Relaxed structures from a DFT study of randomly placed C vacancies in TiC (Fm-3m); 5.8 per 100 lattice sites, or 12% of the C sites

They can include metastable forms, forms that only their symmetry keeps from distorting, and reference structures, such as a clean host or a free molecule. Many lattices were held, and may come from another functional. Learned potentials proposed many of the starting structures, and made any amorphous part.

A periodic cell (92 C and 104 Ti atoms), relaxed in PBEsol with the lattice free:
196
Lattice="6.4612 -8.5948 6.4615 -10.7492 -6.44 -0.011 4.2913 -6.4445 -10.7505" pbc="T T T"
C -4.292 -15.041 -8.596
Ti -4.31 -12.882 -8.593
C -2.134 -12.9 -8.607
Ti -2.134 -10.751 -8.622
C -4.327 -10.738 -8.611
C -0.006 -10.741 -8.616
Ti 2.146 -10.746 -8.594
Ti -0.016 -8.677 -8.583
C -2.135 -8.575 -8.611
C 2.131 -8.576 -8.613
Ti 4.308 -8.606 -8.596
Ti 2.265 -6.43 -8.585
C 4.285 -6.42 -8.597
Ti -0.025 -12.889 -8.493
Ti -4.381 -15.038 -6.455
C 2.144 -15.032 -6.455
C -4.302 -12.885 -6.458
C -0.02 -12.904 -6.464
C 4.308 -12.902 -6.464
Ti 6.353 -12.891 -6.452
C -2.163 -10.752 -6.451
Ti -4.216 -10.731 -6.459
C -4.323 -8.605 -6.457
Ti -2.143 -8.586 -6.475
C -0.003 -8.579 -6.472
Ti 2.127 -8.6 -6.462
Ti 2.031 -4.293 -6.457
Ti -2.147 -17.184 -6.44
C -0.019 -17.202 -6.444
Ti 0.085 -15.036 -6.443
Ti 2.157 -12.888 -6.426
Ti -2.155 -12.812 -6.442
Ti 0.011 -10.732 -6.44
C 2.144 -10.739 -6.443
Ti 4.283 -10.721 -6.429
C 6.471 -10.748 -6.44
C 4.31 -8.582 -6.449
Ti -0.015 -6.452 -6.4
Ti 4.313 -6.532 -6.445
C 2.162 -6.424 -6.447
Ti 6.473 -15.05 -4.39
Ti -2.168 -6.446 -4.409
Ti 2.171 -6.431 -4.402
Ti 2.245 -19.322 -4.294
C -2.127 -17.213 -4.326
C 2.145 -17.202 -4.301
Ti 4.303 -17.172 -4.263
C 6.476 -17.19 -4.309
Ti -0.017 -17.089 -4.315
C -0.012 -15.052 -4.316
C -4.275 -15.041 -4.32
Ti 2.148 -15.023 -4.284
C 4.304 -15.039 -4.301
C 8.605 -15.016 -4.302
Ti -4.291 -12.884 -4.326
C -2.15 -12.9 -4.316
Ti -0.01 -12.893 -4.309
C 2.149 -12.887 -4.296
Ti 4.288 -12.884 -4.261
C 6.478 -12.907 -4.282
C -4.308 -10.735 -4.316
Ti -2.152 -10.732 -4.308
C -0.002 -10.74 -4.292
Ti 2.157 -10.747 -4.322
C 4.297 -10.742 -4.295
Ti 6.451 -10.719 -4.315
C -6.458 -8.602 -4.322
Ti -4.305 -8.606 -4.327
C -2.153 -8.571 -4.291
Ti -0.003 -8.585 -4.314
C 2.148 -8.573 -4.28
Ti 4.277 -8.594 -4.272
C -4.302 -6.44 -4.287
C -0.011 -6.438 -4.308
C 4.287 -6.434 -4.299
Ti -0.022 -4.284 -4.281
C 2.164 -4.313 -4.3
Ti -2.161 -15.02 -4.197
Ti 8.498 -12.904 -4.185
Ti -6.461 -10.746 -4.209
Ti -0.003 -10.759 -2.257
Ti -4.383 -6.444 -2.261
Ti 0.005 -6.43 -2.266
C -2.151 -15.034 -2.165
C -4.314 -12.883 -2.153
C -6.458 -10.755 -2.17
Ti -4.297 -10.753 -2.167
Ti 4.309 -10.736 -2.157
Ti -2.158 -8.675 -2.156
C -8.608 -8.605 -2.156
Ti -6.444 -8.578 -2.151
C -6.426 -6.445 -2.153
Ti 0.085 -2.143 -2.165
Ti 0.031 -19.322 -2.134
Ti -2.119 -17.184 -2.132
C -0.001 -17.207 -2.148
Ti 2.13 -17.204 -2.15
Ti -4.29 -15.038 -2.141
Ti 0.004 -15.027 -2.147
C 2.163 -15.038 -2.148
Ti 4.203 -15.038 -2.147
Ti -2.134 -12.876 -2.137
C -0.001 -12.873 -2.135
Ti 2.129 -12.876 -2.14
C 4.314 -12.9 -2.146
C 8.592 -12.907 -2.15
Ti 6.42 -12.786 -2.129
C 6.442 -10.754 -2.136
C -2.135 -10.722 -2.146
C 2.132 -10.723 -2.128
Ti 2.149 -8.686 -2.149
C -4.283 -8.556 -2.133
C 4.287 -8.579 -2.144
C -0.002 -8.547 -2.132
Ti 4.401 -6.461 -2.144
Ti -2.156 -4.285 -2.133
C -0.003 -4.332 -2.141
Ti 2.138 -4.213 -2.128
Ti 0.001 -8.575 -0.122
C -2.132 -17.203 0.005
Ti 0.006 -17.1 0.004
C -4.293 -15.035 -0.005
Ti -2.167 -15.035 0.007
C 0.007 -15.035 0.001
Ti 2.15 -15.035 -0.009
C 4.305 -15.036 0.007
Ti 0.01 -12.972 -0.005
Ti -4.283 -12.896 -0.008
C -2.136 -12.873 0
C 2.137 -12.875 0.007
Ti 4.304 -12.899 -0.015
C 6.465 -12.904 -0.004
Ti -6.461 -10.744 -0.023
C -4.286 -10.73 -0.01
Ti -2.231 -10.749 0.015
Ti 2.232 -10.741 0.014
C 4.292 -10.739 0.016
Ti 6.454 -10.721 0.007
Ti -4.299 -8.675 -0.036
Ti -8.597 -8.586 0.003
C -6.44 -8.576 0.004
C 2.091 -8.565 0.01
Ti 4.319 -8.587 -0.018
C -2.118 -8.549 -0.008
C -8.59 -6.434 -0.01
Ti -6.537 -6.443 -0.01
C 4.291 -6.446 0.012
C -6.454 -4.305 -0.011
C -2.149 -4.338 -0.028
C 2.138 -4.336 -0.018
Ti -4.275 -4.215 -0.031
Ti -0.008 -4.217 -0.022
C -0.015 -2.15 -0.017
Ti 0 -0.091 -0.023
Ti -2.162 -6.459 0.113
Ti 2.222 -6.451 0.101
Ti -2.162 -2.133 0.108
Ti -6.439 -8.579 2.042
Ti -2.12 -17.185 2.127
Ti -4.295 -15.045 2.149
Ti -0.017 -15.047 2.148
Ti -2.125 -12.895 2.124
C 0.001 -12.863 2.148
Ti 2.179 -12.884 2.145
Ti 4.325 -10.751 2.069
C -2.094 -10.713 2.119
C -4.288 -8.58 2.147
Ti -2.227 -8.601 2.135
C -2.118 -6.458 2.122
C 2.138 -6.462 2.149
Ti 4.328 -6.436 2.079
C 0.001 -4.32 2.149
C -2.136 -15.038 2.152
C -4.295 -12.88 2.173
C 4.302 -12.888 2.18
Ti 0.002 -10.835 2.225
C -6.44 -10.745 2.167
Ti -4.331 -10.739 2.167
C 2.138 -10.721 2.155
C 6.43 -10.743 2.183
Ti 2.261 -8.601 2.169
C 4.291 -8.591 2.187
Ti 0.008 -6.346 2.239
Ti 2.176 -4.281 2.174
Ti -4.193 -12.885 4.212
C -4.307 -15.011 4.318
Ti -2.146 -15.028 4.296
C -2.164 -12.885 4.31
Ti 0.023 -12.911 4.317
C 2.182 -12.912 4.32
Ti -2.136 -10.741 4.317
C 0.019 -10.732 4.281
Ti 2.069 -10.736 4.284
C 2.17 -8.588 4.314
Ti 4.347 -8.599 4.318
Ti -0.016 -8.596 4.405

A periodic cell (92 C and 104 Ti atoms), relaxed in PBEsol with the lattice free:
196
Lattice="-10.7412 0.0025 -6.4458 -4.3015 8.6002 8.5994 4.2978 8.5987 -8.5998" pbc="T T T"
C -6.453 8.6 -12.891
Ti -4.304 8.613 -12.899
Ti -6.412 8.626 -10.751
Ti -2.139 8.583 -10.766
C 0.005 8.593 -10.765
Ti -4.303 10.753 -10.759
C -6.456 6.44 -10.746
Ti -4.282 6.485 -10.746
Ti -8.522 6.553 -10.741
C -4.3 8.6 -10.746
Ti -8.568 10.758 -10.74
C -6.447 10.751 -10.741
C -8.658 6.419 -8.651
Ti -2.152 10.745 -8.694
C -6.463 4.264 -8.637
C -4.292 6.433 -8.595
Ti -2.143 6.444 -8.604
Ti -6.428 6.47 -8.585
Ti -8.497 8.609 -8.593
C -6.465 8.601 -8.595
Ti -4.277 8.616 -8.592
C -2.148 8.615 -8.579
Ti -0.006 8.63 -8.607
C 2.147 8.595 -8.595
C -8.619 10.742 -8.598
Ti -6.439 10.765 -8.603
C -4.282 10.754 -8.579
Ti -8.572 12.923 -8.586
C -6.445 12.904 -8.592
Ti -8.525 4.305 -8.517
C -6.44 2.151 -6.474
C -8.603 4.303 -6.472
C -4.282 4.279 -6.468
Ti -2.241 4.282 -6.458
C -6.444 6.447 -6.458
Ti 0.009 6.511 -6.539
Ti -2.163 8.504 -6.458
C -8.613 8.599 -6.469
Ti 2.167 8.609 -6.468
Ti -8.597 10.746 -6.457
C -6.429 10.747 -6.456
Ti -4.392 10.743 -6.458
Ti 0.094 10.78 -6.465
Ti -10.734 12.911 -6.451
Ti -2.161 12.993 -6.535
Ti -8.611 15.056 -6.455
Ti -8.606 2.148 -6.41
Ti -6.436 4.304 -6.433
C -2.109 6.448 -6.431
C 2.097 6.401 -6.398
Ti -8.596 6.456 -6.433
Ti -4.322 6.457 -6.445
Ti -10.751 8.606 -6.357
Ti -6.452 8.59 -6.441
C -4.28 8.611 -6.446
C -0.014 8.599 -6.432
C 2.133 10.75 -6.449
C -8.595 12.901 -6.445
Ti -6.464 12.914 -6.445
C -4.253 12.903 -6.401
C -6.426 15.053 -6.433
Ti -10.747 17.181 -6.431
Ti -10.741 4.299 -6.332
Ti -0.01 8.689 -4.402
Ti -10.74 10.754 -4.367
Ti -10.741 2.143 -4.275
C -4.291 2.139 -4.309
C -8.592 2.151 -4.298
Ti -6.468 2.161 -4.289
C -10.746 4.299 -4.304
Ti -8.586 4.304 -4.281
C -6.445 4.295 -4.302
Ti -4.336 4.311 -4.288
C -2.051 4.297 -4.293
Ti -0.03 4.295 -4.318
Ti -10.737 6.45 -4.281
C -4.284 6.441 -4.303
Ti -2.236 6.421 -4.297
C -8.599 6.451 -4.296
Ti -6.454 6.457 -4.298
C -10.747 8.617 -4.3
Ti -8.592 8.591 -4.293
C -6.446 8.597 -4.302
Ti -4.315 8.596 -4.307
C -2.112 8.617 -4.269
C 2.119 8.575 -4.28
Ti -6.464 10.729 -4.315
Ti -2.15 10.663 -4.3
C -0.051 10.736 -4.282
C -8.6 10.752 -4.273
C -4.264 10.768 -4.298
Ti -4.377 12.797 -4.297
C -10.77 12.883 -4.268
Ti -8.601 12.896 -4.315
C -6.423 12.906 -4.3
Ti 0.089 12.901 -4.306
C 2.13 12.902 -4.298
C -8.581 15.05 -4.295
Ti -6.547 15.046 -4.297
Ti -10.739 15.062 -4.303
C -2.113 2.17 -2.165
Ti -6.457 4.306 -2.164
Ti -8.586 6.428 -2.162
C -2.105 6.455 -2.169
Ti -4.376 10.736 -2.161
Ti -8.516 10.75 -2.237
Ti -6.452 12.912 -2.151
C -4.26 12.892 -2.167
C -0.03 12.874 -2.168
C -2.167 15.03 -2.179
C -6.433 15.051 -2.162
Ti 0 2.072 -2.057
C -6.446 2.153 -2.13
Ti -4.308 2.15 -2.138
Ti -10.737 4.296 -2.136
C -8.596 4.303 -2.145
C -4.282 4.294 -2.149
Ti -2.24 4.288 -2.144
Ti -12.881 6.441 -2.147
C -6.447 6.449 -2.146
Ti -4.332 6.436 -2.143
Ti 0.009 6.448 -2.057
C -10.74 6.469 -2.14
Ti -10.732 8.507 -2.136
Ti -2.236 8.495 -2.149
C -12.891 8.631 -2.148
C -8.612 8.636 -2.135
Ti -6.459 8.597 -2.141
C -4.274 8.604 -2.146
C -6.456 10.748 -2.146
Ti 0.08 10.843 -2.147
C -8.619 12.876 -2.131
Ti -10.647 12.992 -2.144
Ti -2.154 13 -2.079
Ti 0.007 15.048 -2.134
Ti -4.305 15.062 -2.075
C -12.912 10.801 -0.052
Ti -4.285 12.894 -0.094
C -4.311 2.151 0.011
Ti -2.146 2.159 -0.002
C -0.003 2.162 -0.02
Ti -8.597 4.283 -0.015
C -6.449 4.297 0.028
Ti -4.305 4.292 0.004
C -2.137 4.302 -0.009
Ti -10.76 6.43 0.003
Ti -2.147 6.431 0.014
C -0.003 6.443 -0.024
C -12.892 6.456 0.005
C -8.598 6.467 0.015
Ti -6.432 6.46 -0.029
C -4.304 6.454 0.003
Ti -8.602 8.517 -0.011
Ti -12.895 8.585 0.008
C -10.732 8.645 -0.02
C -6.465 8.613 0.003
Ti -4.294 8.574 -0.008
C -2.132 8.621 -0.044
C -0.012 10.736 -0.016
Ti -6.362 10.761 0.012
C -4.308 10.761 0.008
C -6.452 12.885 0.014
C -2.156 12.895 0
Ti -8.594 13 -0.005
C -4.304 15.043 0.003
C -0.006 15.049 0.003
Ti -2.145 15.064 0.014
Ti -10.83 10.749 0.088
Ti -2.145 10.742 0.069
Ti -4.285 6.443 2.133
Ti -8.603 6.45 2.063
Ti -6.471 8.617 2.144
Ti -4.296 10.663 2.084
Ti -2.069 12.896 2.09
C -4.333 4.283 2.172
Ti -2.138 4.31 2.155
C -6.465 6.424 2.179
C -2.152 6.452 2.151
C -12.896 8.607 2.152
Ti -10.738 8.592 2.162
C -8.594 8.606 2.152
C -4.296 8.627 2.157
Ti -2.148 8.585 2.167
Ti -8.615 10.748 2.229
C -6.422 10.767 2.16
C -2.177 10.791 2.186
Ti -6.374 6.542 4.299
C -4.323 6.461 4.301
Ti -4.293 8.517 4.304
C -10.731 8.592 4.301
C -6.436 8.588 4.299
Ti -8.608 8.681 4.308
Ti -2.168 10.664 4.293
Ti -6.508 10.766 4.308
C -4.301 8.631 6.443
Ti -6.458 8.607 6.452

A periodic cell (92 C and 104 Ti atoms), relaxed in PBEsol with the lattice free:
196
Lattice="0.0003 -8.6011 8.6037 -4.3069 8.5956 8.5981 -12.8975 -2.1428 -2.144" pbc="T T T"
Ti -12.906 -4.211 0.016
C -12.905 -2.152 -0.005
Ti -10.771 -2.15 -0.009
C -8.594 -2.148 0.006
Ti -8.68 -0.082 0.02
Ti -12.909 -0.007 0.111
Ti -4.216 -0.012 0.099
C -12.898 -4.307 2.146
C -8.582 -4.311 2.116
Ti -8.586 -2.162 2.144
Ti -4.311 -2.152 2.139
C -12.881 0.023 2.145
C -8.6 0.043 2.098
C -4.307 -0.002 2.124
C -6.468 2.14 2.142
Ti -12.9 -6.439 2.234
Ti -10.758 -4.317 2.151
Ti -6.457 -4.315 2.229
Ti -12.907 -2.158 2.173
C -2.138 -2.171 2.154
C -10.749 -2.132 2.162
C -6.45 -2.148 2.154
Ti -10.742 -0.099 2.177
Ti -6.447 0 2.239
Ti -2.136 0.016 2.171
C -15.032 2.15 2.16
Ti -8.52 2.146 2.222
Ti -13.005 2.158 2.172
Ti -4.295 2.152 2.167
Ti -6.455 -2.15 4.221
Ti -6.441 2.161 4.243
C -12.901 -6.452 4.298
Ti -10.752 -6.457 4.298
C -8.601 -6.443 4.304
Ti -12.895 -4.287 4.29
C -10.749 -4.297 4.316
Ti -8.592 -4.277 4.308
C -6.452 -4.288 4.302
Ti -4.31 -4.28 4.318
C -2.138 -4.3 4.286
Ti -10.745 -2.152 4.284
Ti -2.137 -2.157 4.288
C -12.903 -2.146 4.321
C -8.586 -2.147 4.318
C -4.322 -2.147 4.325
Ti -12.882 0.011 4.296
C -10.75 0.014 4.29
Ti -8.604 0.002 4.332
C -6.448 0.004 4.303
Ti -4.308 -0.007 4.329
C -2.148 0.001 4.302
C -4.31 2.149 4.314
Ti -2.167 2.135 4.304
Ti -15.046 2.164 4.3
C -12.897 2.154 4.307
C -8.599 2.154 4.288
C -15.055 4.299 4.306
Ti -12.905 4.301 4.302
C -10.757 4.297 4.296
Ti -8.592 4.285 4.296
C -6.458 4.286 4.311
Ti -4.319 4.288 4.297
Ti -10.747 2.142 4.367
Ti -10.668 -8.612 6.433
Ti -8.607 -6.435 6.367
Ti -4.295 -6.358 6.438
Ti -12.913 -6.348 6.439
Ti -6.457 -4.371 6.444
Ti -10.754 -4.29 6.363
C -4.307 -4.306 6.449
Ti -12.9 -2.145 6.368
Ti -8.695 -2.14 6.437
Ti -4.201 -2.15 6.449
C -8.572 0.005 6.45
Ti -2.136 0.001 6.444
Ti -4.2 2.137 6.444
Ti -12.911 2.159 6.373
Ti -10.783 4.304 6.374
Ti -6.445 4.386 6.425
C -8.589 -8.582 6.476
C -10.761 -6.453 6.497
C -6.452 -6.461 6.489
C -2.15 -6.463 6.469
C -12.882 -4.294 6.488
C -8.606 -4.305 6.492
Ti -2.131 -4.303 6.471
C -10.752 -2.159 6.487
C -15.029 -2.146 6.478
C -2.165 -2.149 6.454
Ti -15.034 0.01 6.486
C -12.9 0.009 6.484
Ti -10.784 -0.002 6.458
Ti -6.454 0.005 6.45
C -4.321 0 6.458
C -2.172 2.147 6.45
C -15.049 2.152 6.479
C -10.752 2.167 6.466
Ti -8.686 2.159 6.453
Ti -15.06 4.271 6.457
C -12.884 4.283 6.493
C -8.609 4.305 6.466
C -4.322 4.284 6.466
Ti -12.897 6.436 6.455
Ti -8.629 6.362 6.468
C -6.464 6.438 6.45
C -10.742 6.47 6.474
Ti -10.835 -6.53 8.519
Ti -4.309 4.279 8.501
C -10.75 -8.562 8.604
C -2.165 -8.593 8.595
C -4.304 -6.478 8.585
C -12.869 -6.438 8.607
Ti -6.349 -6.383 8.599
Ti -2.23 -6.447 8.593
Ti -12.997 -4.37 8.627
C -15.032 -4.291 8.608
C -6.462 -4.299 8.594
Ti -4.295 -4.262 8.606
C -2.134 -4.314 8.605
Ti -8.5 -4.204 8.593
Ti -15.143 -2.154 8.606
C -8.6 -2.16 8.591
C -4.314 -2.15 8.589
Ti -10.675 -2.055 8.613
Ti -2.154 -2.129 8.608
C -15.048 0.007 8.604
Ti -12.911 -0.001 8.606
C -10.756 0.008 8.604
Ti -8.557 0.009 8.575
C -6.45 0.003 8.584
Ti -4.321 -0.01 8.568
Ti -10.679 2.072 8.611
Ti -15.076 2.15 8.607
C -8.615 2.163 8.588
C -4.322 2.167 8.607
C -15.044 4.285 8.604
Ti -8.504 4.276 8.586
C -6.46 4.28 8.591
Ti -12.999 4.381 8.605
Ti -6.444 6.447 8.608
C -4.306 6.45 8.612
Ti -10.74 6.451 8.588
C -8.632 6.469 8.589
Ti -4.287 8.51 8.603
Ti -6.426 -2.131 8.703
Ti -6.425 2.15 8.713
C -2.136 -6.451 10.744
C -8.658 -4.354 10.701
C -12.858 -4.308 10.718
Ti -2.181 -4.332 10.735
C -15.033 -2.155 10.741
C -10.768 -2.169 10.722
C -6.455 -2.154 10.742
Ti -15.041 0.01 10.727
C -12.905 0.002 10.733
Ti -10.777 0.007 10.743
C -15.055 2.15 10.732
C -10.765 2.168 10.717
C -6.434 2.166 10.74
C -8.603 4.3 10.741
Ti -15.073 -4.282 10.764
Ti -6.434 -4.294 10.764
C -4.304 -4.305 10.752
Ti -10.753 -4.206 10.827
Ti -4.308 -2.171 10.769
Ti -8.6 -2.145 10.766
C -8.601 0.002 10.772
Ti -6.459 -0.011 10.762
C -4.297 0.007 10.759
Ti -4.304 2.053 10.763
Ti -12.901 2.162 10.84
Ti -8.625 2.156 10.751
Ti -6.545 4.312 10.78
Ti -12.912 -2.139 10.854
Ti -8.604 0.003 12.798
C -12.906 -2.151 12.893
C -4.3 -2.153 12.904
Ti -15.051 -2.147 12.923
Ti -10.737 -2.131 12.925
C -8.609 -2.137 12.909
Ti -6.472 -2.135 12.914
C -15.067 0.002 12.922
Ti -12.91 -0.002 12.888
C -10.75 0.004 12.928
C -6.467 -0.005 12.915
Ti -4.308 -0.021 12.901
Ti -10.74 2.138 12.903
C -8.607 2.134 12.917
Ti -6.469 2.15 12.904
C -4.305 2.152 12.909
Ti -4.289 -2.158 15.037
Ti -10.843 0.01 14.974
Ti -4.287 2.147 14.961
C -15.068 -2.134 15.056
Ti -6.352 0.009 15.061
C -4.319 0.007 15.063
